Relaxed structures: P63/mmc Ti3AlC2(0001) on Pna21 ZnSiN2(010)

10 cells of Ti3AlC2(0001) on 3 of ZnSiN2(010), with [1-100] along [100]; the film is strained by −1.6% and −1.8% in the plane and +1.0% along its normal. The learned potential PET-MAD placed the film on the substrate, for up to three pairs of terminations. DFT then relaxed up to 6 Å on each side of the interface, with the rest of the substrate held and the rest of the film rigid, and the same atoms of each slab alone.

The interface (20 Al, 40 C, 72 N, 36 Si, 60 Ti and 36 Zn atoms), relaxed in r2SCAN+rVV10:
264
Lattice="0 5.2289 0 -15.0559 0 0 0 0 50.4" pbc="T T F"
N -14.305 2.886 7.319
N -9.287 2.886 7.319
N -4.268 2.886 7.319
Zn -10.141 4.562 7.631
Zn -5.123 4.562 7.631
Zn -0.104 4.562 7.631
N -12.053 4.673 7.704
N -7.034 4.673 7.704
N -2.015 4.673 7.704
Si -12.77 3.154 7.803
Si -7.751 3.154 7.803
Si -2.733 3.154 7.803
N -12.053 2.047 8.89
N -7.035 2.047 8.89
N -2.016 2.047 8.89
Zn -10.044 2.131 8.997
Zn -5.026 2.131 8.997
Zn -0.007 2.131 8.997
Si -12.558 0.385 9.061
Si -7.54 0.385 9.061
Si -2.521 0.385 9.061
N -14.292 0.284 9.236
N -9.273 0.284 9.236
N -4.255 0.284 9.236
N -11.782 4.958 10.484
N -6.764 4.958 10.484
N -1.745 4.958 10.484
Si -10.041 4.846 10.646
Si -5.022 4.846 10.646
Si -0.004 4.846 10.646
Zn -12.55 3.071 10.672
Zn -7.531 3.071 10.672
Zn -2.512 3.071 10.672
N -14.583 3.169 10.793
N -9.564 3.169 10.793
N -4.546 3.169 10.793
N -14.578 0.561 12.036
N -9.56 0.561 12.036
N -4.541 0.561 12.036
Zn -12.547 0.439 12.211
Zn -7.528 0.439 12.211
Zn -2.51 0.439 12.211
Si -10.038 2.233 12.192
Si -5.019 2.233 12.192
Si 0 2.233 12.192
N -11.776 2.323 12.359
N -6.757 2.323 12.359
N -1.739 2.323 12.359
N -14.285 2.906 13.593
N -9.267 2.906 13.593
N -4.248 2.906 13.593
Si -12.55 2.994 13.757
Si -7.531 2.994 13.757
Si -2.513 2.994 13.757
Zn -10.037 4.792 13.753
Zn -5.018 4.792 13.753
Zn 0 4.792 13.753
N -12.071 4.665 13.924
N -7.052 4.665 13.924
N -2.033 4.665 13.924
N -12.071 2.051 15.15
N -7.052 2.051 15.15
N -2.033 2.051 15.15
Si -12.55 0.38 15.317
Si -7.531 0.38 15.317
Si -2.513 0.38 15.317
Zn -10.037 2.178 15.321
Zn -5.018 2.178 15.321
Zn 0 2.178 15.321
N -14.285 0.291 15.481
N -9.267 0.291 15.481
N -4.248 0.291 15.481
N -11.776 4.938 16.715
N -6.757 4.938 16.715
N -1.739 4.938 16.715
Zn -12.546 3.051 16.875
Zn -7.528 3.051 16.875
Zn -2.509 3.051 16.875
Si -10.041 4.849 16.879
Si -5.022 4.849 16.879
Si -0.003 4.849 16.879
N -14.58 3.178 17.046
N -9.561 3.178 17.046
N -4.543 3.178 17.046
N -14.58 0.563 18.272
N -9.561 0.563 18.272
N -4.543 0.563 18.272
Zn -12.546 0.436 18.443
Zn -7.528 0.436 18.443
Zn -2.509 0.436 18.443
Si -10.041 2.235 18.439
Si -5.022 2.235 18.439
Si -0.003 2.235 18.439
N -11.776 2.323 18.603
N -6.757 2.323 18.603
N -1.739 2.323 18.603
N -14.294 2.904 19.839
N -9.255 2.923 19.822
N -4.241 2.904 19.841
Si -12.557 2.994 19.991
Si -7.52 3.002 20.005
Si -2.508 2.991 20.022
Zn -10.05 4.794 19.968
Zn -5 4.795 20.005
Zn -0.002 4.793 20.012
N -12.091 4.667 20.13
N -7.03 4.671 20.144
N -2.032 4.668 20.186
N -12.069 2.042 21.371
N -7.031 2.061 21.41
N -2.042 2.059 21.45
Si -12.568 0.378 21.52
Si -7.521 0.387 21.523
Zn -10.038 2.21 21.527
Zn -0.011 2.154 21.544
N -9.255 0.343 21.641
Si -2.507 0.374 21.588
Zn -5 2.182 21.566
N -14.292 0.284 21.771
N -4.244 0.29 21.755
N -11.755 4.877 22.836
N -6.772 4.902 22.914
Si -10.034 4.918 23.027
N -1.715 4.927 22.988
Zn -12.526 3.002 23.117
Si -5.049 4.858 23.145
Zn -7.506 2.966 23.22
N -14.549 3.13 23.239
N -9.524 3.267 23.197
Si -15.022 4.816 23.197
Zn -2.45 3.01 23.295
N -4.54 3.187 23.3
N -9.645 0.689 24.391
N -4.611 0.584 24.542
Zn -7.717 0.096 24.602
Zn -12.185 0.23 24.63
Si -10.061 2.39 24.594
Zn -2.576 0.231 24.681
N -14.549 0.457 24.665
Si -14.875 2.189 24.667
Si -5.088 2.255 24.671
N -11.801 2.326 24.86
N -6.821 2.345 25.116
N -1.486 2.483 25.19
Ti -10.24 0.844 26.623
Ti -11.735 3.466 26.598
Ti -4.184 0.848 26.705
Ti -13.295 0.976 26.671
Ti -1.233 0.958 26.747
Ti -8.637 3.505 26.676
Ti -5.768 3.504 26.747
Ti -2.663 3.473 26.661
Ti -14.822 3.555 26.741
Ti -7.176 0.981 26.809
C -13.251 4.413 27.723
C -10.219 4.37 27.716
C -14.773 1.814 27.826
C -11.733 1.765 27.772
C -8.729 1.776 27.776
C -2.717 1.774 27.825
C -4.21 4.377 27.774
C -1.24 4.394 27.805
C -5.68 1.792 27.851
C -7.213 4.409 27.854
Ti -11.743 0.031 29.055
Ti -8.735 0.03 29.082
Ti -5.71 0.032 29.112
Ti -2.714 0.027 29.098
Ti -14.749 0.051 29.09
Ti -10.24 2.649 29.057
Ti -13.241 2.667 29.07
Ti -7.225 2.667 29.122
Ti -4.199 2.656 29.097
Ti -1.209 2.658 29.115
C -13.239 0.913 30.372
C -10.239 0.909 30.373
C -7.227 0.911 30.393
C -4.211 0.909 30.395
C -1.2 0.909 30.391
C -14.748 3.53 30.387
C -11.738 3.528 30.372
C -8.737 3.524 30.385
C -5.716 3.526 30.4
C -2.706 3.526 30.395
Ti -14.752 1.785 31.478
Ti -11.741 1.785 31.478
Ti -8.729 1.785 31.478
Ti -5.718 1.785 31.478
Ti -2.707 1.785 31.478
Ti -13.246 4.399 31.478
Ti -10.235 4.399 31.478
Ti -7.224 4.399 31.478
Ti -4.213 4.399 31.478
Ti -1.202 4.399 31.478
Al -14.752 0.042 33.772
Al -11.741 0.042 33.772
Al -8.729 0.042 33.772
Al -5.718 0.042 33.772
Al -2.707 0.042 33.772
Al -13.246 2.656 33.772
Al -10.235 2.656 33.772
Al -7.224 2.656 33.772
Al -4.213 2.656 33.772
Al -1.201 2.656 33.772
Ti -14.752 1.785 36.065
Ti -11.74 1.785 36.065
Ti -8.729 1.785 36.065
Ti -5.718 1.785 36.065
Ti -2.707 1.785 36.065
Ti -13.246 4.399 36.065
Ti -10.235 4.399 36.065
Ti -7.224 4.399 36.065
Ti -4.212 4.399 36.065
Ti -1.201 4.399 36.065
C -13.246 0.913 37.166
C -10.235 0.913 37.166
C -7.224 0.913 37.166
C -4.213 0.913 37.166
C -1.202 0.913 37.166
C -14.752 3.527 37.166
C -11.741 3.527 37.166
C -8.729 3.527 37.166
C -5.718 3.527 37.166
C -2.707 3.527 37.166
Ti -14.753 0.041 38.464
Ti -11.742 0.041 38.464
Ti -8.731 0.041 38.464
Ti -5.72 0.041 38.464
Ti -2.709 0.041 38.464
Ti -13.248 2.656 38.464
Ti -10.237 2.656 38.464
Ti -7.225 2.656 38.464
Ti -4.214 2.656 38.464
Ti -1.203 2.656 38.464
C -14.753 1.786 39.754
C -11.742 1.786 39.754
C -8.73 1.786 39.754
C -5.719 1.786 39.754
C -2.708 1.786 39.754
C -13.247 4.4 39.754
C -10.236 4.4 39.754
C -7.225 4.4 39.754
C -4.214 4.4 39.754
C -1.202 4.4 39.754
Ti -13.247 0.913 40.863
Ti -10.236 0.913 40.863
Ti -7.225 0.913 40.863
Ti -4.214 0.913 40.863
Ti -1.203 0.913 40.863
Ti -14.753 3.527 40.863
Ti -11.742 3.527 40.863
Ti -8.73 3.527 40.863
Ti -5.719 3.527 40.863
Ti -2.708 3.527 40.863
Al -14.749 0.041 43.117
Al -11.738 0.041 43.117
Al -8.727 0.041 43.117
Al -5.716 0.041 43.117
Al -2.705 0.041 43.117
Al -13.244 2.655 43.117
Al -10.233 2.655 43.117
Al -7.221 2.655 43.117
Al -4.21 2.655 43.117
Al -1.199 2.655 43.117

The strained slab of P63/mmc Ti3AlC2(0001) alone (20 Al, 40 C and 60 Ti atoms), relaxed in r2SCAN+rVV10:
120
Lattice="0 5.2289 0 -15.0559 0 0 0 0 30.24" pbc="T T F"
Ti -13.233 0.929 6.939
Ti -10.222 0.929 6.939
Ti -7.211 0.929 6.939
Ti -4.2 0.929 6.939
Ti -1.189 0.929 6.939
Ti -14.739 3.543 6.939
Ti -11.728 3.543 6.939
Ti -8.716 3.543 6.939
Ti -5.705 3.543 6.939
Ti -2.694 3.543 6.939
C -14.739 1.802 7.991
C -11.728 1.802 7.991
C -8.716 1.802 7.991
C -5.705 1.802 7.991
C -2.694 1.802 7.991
C -13.233 4.416 7.991
C -10.222 4.416 7.991
C -7.211 4.416 7.991
C -4.2 4.416 7.991
C -1.188 4.416 7.991
Ti -14.739 0.058 9.318
Ti -11.727 0.058 9.318
Ti -8.716 0.058 9.318
Ti -5.705 0.058 9.318
Ti -2.694 0.058 9.318
Ti -13.233 2.672 9.318
Ti -10.222 2.673 9.318
Ti -7.211 2.673 9.318
Ti -4.2 2.673 9.318
Ti -1.188 2.673 9.318
C -13.233 0.93 10.607
C -10.222 0.93 10.607
C -7.211 0.929 10.607
C -4.2 0.93 10.607
C -1.188 0.93 10.607
C -14.739 3.544 10.607
C -11.728 3.544 10.607
C -8.716 3.544 10.607
C -5.705 3.544 10.607
C -2.694 3.544 10.607
Ti -14.739 1.804 11.697
Ti -11.728 1.804 11.697
Ti -8.716 1.804 11.697
Ti -5.705 1.804 11.697
Ti -2.694 1.804 11.697
Ti -13.233 4.418 11.697
Ti -10.222 4.418 11.697
Ti -7.211 4.418 11.697
Ti -4.2 4.418 11.697
Ti -1.188 4.418 11.697
Al -14.739 0.061 13.99
Al -11.727 0.061 13.99
Al -8.716 0.061 13.99
Al -5.705 0.061 13.99
Al -2.694 0.061 13.99
Al -13.233 2.675 13.99
Al -10.222 2.675 13.99
Al -7.211 2.675 13.99
Al -4.2 2.675 13.99
Al -1.188 2.675 13.99
Ti -14.739 1.803 16.283
Ti -11.727 1.803 16.283
Ti -8.716 1.803 16.283
Ti -5.705 1.803 16.283
Ti -2.694 1.803 16.283
Ti -13.233 4.418 16.283
Ti -10.222 4.418 16.283
Ti -7.211 4.418 16.283
Ti -4.199 4.418 16.283
Ti -1.188 4.418 16.283
C -13.233 0.932 17.384
C -10.222 0.932 17.384
C -7.211 0.932 17.384
C -4.2 0.932 17.384
C -1.188 0.932 17.384
C -14.739 3.546 17.384
C -11.728 3.546 17.384
C -8.716 3.546 17.384
C -5.705 3.546 17.384
C -2.694 3.546 17.384
Ti -14.74 0.06 18.682
Ti -11.729 0.06 18.682
Ti -8.718 0.06 18.682
Ti -5.707 0.06 18.682
Ti -2.696 0.06 18.682
Ti -13.235 2.675 18.682
Ti -10.224 2.675 18.682
Ti -7.212 2.675 18.682
Ti -4.201 2.675 18.682
Ti -1.19 2.675 18.682
C -14.74 1.804 19.972
C -11.729 1.804 19.972
C -8.717 1.804 19.972
C -5.706 1.804 19.972
C -2.695 1.804 19.972
C -13.234 4.419 19.972
C -10.223 4.419 19.972
C -7.212 4.419 19.972
C -4.201 4.419 19.972
C -1.189 4.419 19.972
Ti -13.234 0.932 21.081
Ti -10.223 0.932 21.081
Ti -7.212 0.932 21.081
Ti -4.201 0.932 21.081
Ti -1.19 0.932 21.081
Ti -14.74 3.546 21.081
Ti -11.729 3.546 21.081
Ti -8.717 3.546 21.081
Ti -5.706 3.546 21.081
Ti -2.695 3.546 21.081
Al -14.736 0.059 23.335
Al -11.725 0.059 23.335
Al -8.714 0.059 23.335
Al -5.703 0.059 23.335
Al -2.692 0.059 23.335
Al -13.231 2.674 23.335
Al -10.22 2.674 23.335
Al -7.208 2.674 23.335
Al -4.197 2.674 23.335
Al -1.186 2.674 23.335

The interface (20 Al, 40 C, 72 N, 36 Si, 60 Ti and 36 Zn atoms), relaxed in r2SCAN+rVV10:
264
Lattice="0 5.2289 0 -15.0559 0 0 0 0 50.4" pbc="T T F"
N -12.035 2.119 7.328
N -7.016 2.119 7.328
N -1.998 2.119 7.328
Zn -10.158 2.077 7.621
Zn -5.139 2.077 7.621
Zn -0.121 2.077 7.621
N -14.257 0.33 7.727
N -9.238 0.33 7.727
N -4.219 0.33 7.727
Si -12.631 0.675 7.835
Si -7.613 0.675 7.835
Si -2.594 0.675 7.835
N -11.761 4.924 8.919
N -6.742 4.924 8.919
N -1.723 4.924 8.919
Zn -12.557 3.094 9.011
Zn -7.538 3.094 9.011
Zn -2.519 3.094 9.011
Si -15.038 4.845 9.083
Si -10.019 4.845 9.083
Si -5.001 4.845 9.083
N -14.577 3.181 9.258
N -9.558 3.181 9.258
N -4.539 3.181 9.258
N -14.584 0.561 10.499
N -9.565 0.561 10.499
N -4.547 0.561 10.499
Zn -12.547 0.447 10.699
Zn -7.528 0.447 10.699
Zn -2.51 0.447 10.699
Si -10.045 2.239 10.655
Si -5.027 2.239 10.655
Si -0.008 2.239 10.655
N -11.784 2.33 10.803
N -6.765 2.33 10.803
N -1.747 2.33 10.803
N -14.29 2.91 12.054
N -9.271 2.91 12.054
N -4.253 2.91 12.054
Si -12.551 2.994 12.208
Si -7.533 2.994 12.208
Si -2.514 2.994 12.208
Zn -10.038 4.793 12.215
Zn -5.019 4.793 12.215
Zn 0 4.793 12.215
N -12.071 4.665 12.379
N -7.052 4.665 12.379
N -2.033 4.665 12.379
N -12.071 2.051 13.604
N -7.052 2.051 13.604
N -2.033 2.051 13.604
Si -12.55 0.38 13.771
Si -7.531 0.38 13.771
Si -2.513 0.38 13.771
Zn -10.037 2.178 13.775
Zn -5.018 2.178 13.775
Zn 0 2.178 13.775
N -14.285 0.291 13.935
N -9.267 0.291 13.935
N -4.248 0.291 13.935
N -11.776 4.938 15.17
N -6.757 4.938 15.17
N -1.739 4.938 15.17
Zn -12.546 3.051 15.329
Zn -7.528 3.051 15.329
Zn -2.509 3.051 15.329
Si -10.041 4.849 15.334
Si -5.022 4.849 15.334
Si -0.003 4.849 15.334
N -14.58 3.178 15.501
N -9.561 3.178 15.501
N -4.543 3.178 15.501
N -14.58 0.563 16.726
N -9.561 0.563 16.726
N -4.543 0.563 16.726
Zn -12.546 0.436 16.898
Zn -7.528 0.436 16.898
Zn -2.509 0.436 16.898
Si -10.041 2.235 16.893
Si -5.022 2.235 16.893
Si -0.003 2.235 16.893
N -11.776 2.323 17.058
N -6.757 2.323 17.058
N -1.739 2.323 17.058
N -14.285 2.906 18.292
N -9.267 2.906 18.292
N -4.248 2.906 18.292
Si -12.55 2.994 18.456
Si -7.531 2.994 18.456
Si -2.513 2.994 18.456
Zn -10.037 4.792 18.452
Zn -5.018 4.792 18.452
Zn 0 4.792 18.452
N -12.071 4.665 18.623
N -7.052 4.665 18.623
N -2.033 4.665 18.623
N -7.044 2.047 19.845
N -2.017 2.05 19.845
N -12.072 2.055 19.85
Si -12.546 0.38 20.03
Si -7.537 0.379 20.013
Si -2.501 0.379 20.006
Zn -10.039 2.179 20.02
Zn -5.01 2.185 20.028
N -4.242 0.297 20.144
Zn -15.038 2.178 20.052
N -14.281 0.279 20.188
N -9.274 0.291 20.168
N -6.761 4.922 21.405
N -1.72 4.915 21.388
Zn -7.542 3.045 21.547
Si -5.025 4.858 21.531
N -11.784 4.962 21.451
Zn -2.485 3.041 21.559
Zn -12.543 3.067 21.559
Si -15.045 4.84 21.595
Si -10.047 4.848 21.569
N -9.559 3.181 21.747
N -14.558 3.175 21.834
N -4.515 3.211 21.772
N -9.539 0.568 22.934
N -4.52 0.618 22.854
N -14.565 0.55 22.984
Zn -2.517 0.4 23.084
Si -10.038 2.237 23.147
Si -5.023 2.255 23.145
Zn -7.479 0.377 23.192
Si -15.032 2.214 23.233
N -6.753 2.28 23.23
Zn -12.534 0.45 23.273
N -1.725 2.251 23.256
N -11.775 2.377 23.272
N -9.253 2.817 24.572
Si -2.549 2.913 24.618
Zn -4.908 5.13 24.605
N -4.305 2.748 24.667
Si -7.484 2.892 24.667
Si -12.484 3.063 24.7
N -2.217 4.6 24.739
Zn -9.692 4.903 24.695
Zn -0.205 4.943 24.668
N -14.271 2.744 24.77
N -7.032 4.612 24.954
N -12.326 4.78 25.105
Ti -3.571 1.521 26.631
Ti -9.522 1.593 26.629
Ti -12.557 1.412 26.677
Ti -6.534 1.434 26.715
Ti -0.48 1.584 26.674
Ti -14.021 4.119 26.717
Ti -11.105 4.125 26.709
Ti -5.077 4.05 26.743
Ti -1.956 4.215 26.692
Ti -8.037 4.159 26.753
C -2.012 0.7 27.745
C -14.075 0.644 27.786
C -11.034 0.648 27.762
C -5.024 0.589 27.813
C -8.051 0.658 27.784
C -12.562 3.22 27.819
C -6.547 3.212 27.822
C -3.51 3.248 27.755
C -9.555 3.255 27.794
C -0.494 3.265 27.796
Ti -14.057 2.377 29.089
Ti -11.055 2.371 29.077
Ti -8.045 2.377 29.095
Ti -5.023 2.353 29.089
Ti -2.017 2.394 29.07
Ti -12.555 4.99 29.096
Ti -9.558 5 29.089
Ti -6.529 4.98 29.112
Ti -3.523 4.997 29.07
Ti -0.503 5.013 29.087
C -12.555 1.503 30.382
C -9.547 1.508 30.383
C -6.532 1.502 30.385
C -3.518 1.507 30.375
C -0.514 1.512 30.384
C -14.063 4.121 30.381
C -11.05 4.119 30.382
C -8.041 4.121 30.385
C -5.023 4.112 30.381
C -2.014 4.129 30.373
Ti -14.061 0.632 31.475
Ti -11.05 0.632 31.475
Ti -8.039 0.632 31.475
Ti -5.028 0.632 31.475
Ti -2.017 0.632 31.475
Ti -12.556 3.247 31.475
Ti -9.545 3.247 31.475
Ti -6.533 3.247 31.475
Ti -3.522 3.247 31.475
Ti -0.511 3.247 31.475
Al -14.061 2.375 33.768
Al -11.05 2.375 33.768
Al -8.039 2.375 33.768
Al -5.028 2.375 33.768
Al -2.017 2.375 33.768
Al -12.556 4.989 33.768
Al -9.544 4.989 33.768
Al -6.533 4.989 33.768
Al -3.522 4.989 33.768
Al -0.511 4.989 33.768
Ti -14.061 0.632 36.061
Ti -11.05 0.632 36.061
Ti -8.039 0.632 36.061
Ti -5.028 0.632 36.061
Ti -2.017 0.632 36.061
Ti -12.556 3.247 36.061
Ti -9.544 3.247 36.061
Ti -6.533 3.247 36.061
Ti -3.522 3.247 36.061
Ti -0.511 3.247 36.061
C -12.556 1.504 37.162
C -9.545 1.504 37.162
C -6.533 1.504 37.162
C -3.522 1.504 37.162
C -0.511 1.504 37.162
C -14.061 4.118 37.162
C -11.05 4.118 37.162
C -8.039 4.118 37.162
C -5.028 4.118 37.162
C -2.017 4.118 37.162
Ti -14.063 2.376 38.46
Ti -11.052 2.376 38.46
Ti -8.041 2.376 38.46
Ti -5.029 2.376 38.46
Ti -2.018 2.376 38.46
Ti -12.557 4.99 38.46
Ti -9.546 4.99 38.46
Ti -6.535 4.99 38.46
Ti -3.524 4.99 38.46
Ti -0.513 4.99 38.46
C -14.062 0.631 39.75
C -11.051 0.631 39.75
C -8.04 0.631 39.75
C -5.029 0.631 39.75
C -2.017 0.631 39.75
C -12.557 3.246 39.75
C -9.545 3.246 39.75
C -6.534 3.246 39.75
C -3.523 3.246 39.75
C -0.512 3.246 39.75
Ti -12.557 1.504 40.859
Ti -9.546 1.504 40.859
Ti -6.534 1.504 40.859
Ti -3.523 1.504 40.859
Ti -0.512 1.504 40.859
Ti -14.062 4.118 40.859
Ti -11.051 4.118 40.859
Ti -8.04 4.118 40.859
Ti -5.029 4.118 40.859
Ti -2.018 4.118 40.859
Al -14.059 2.376 43.113
Al -11.048 2.376 43.113
Al -8.037 2.376 43.113
Al -5.026 2.376 43.113
Al -2.014 2.376 43.113
Al -12.553 4.991 43.113
Al -9.542 4.991 43.113
Al -6.531 4.991 43.113
Al -3.52 4.991 43.113
Al -0.509 4.991 43.113
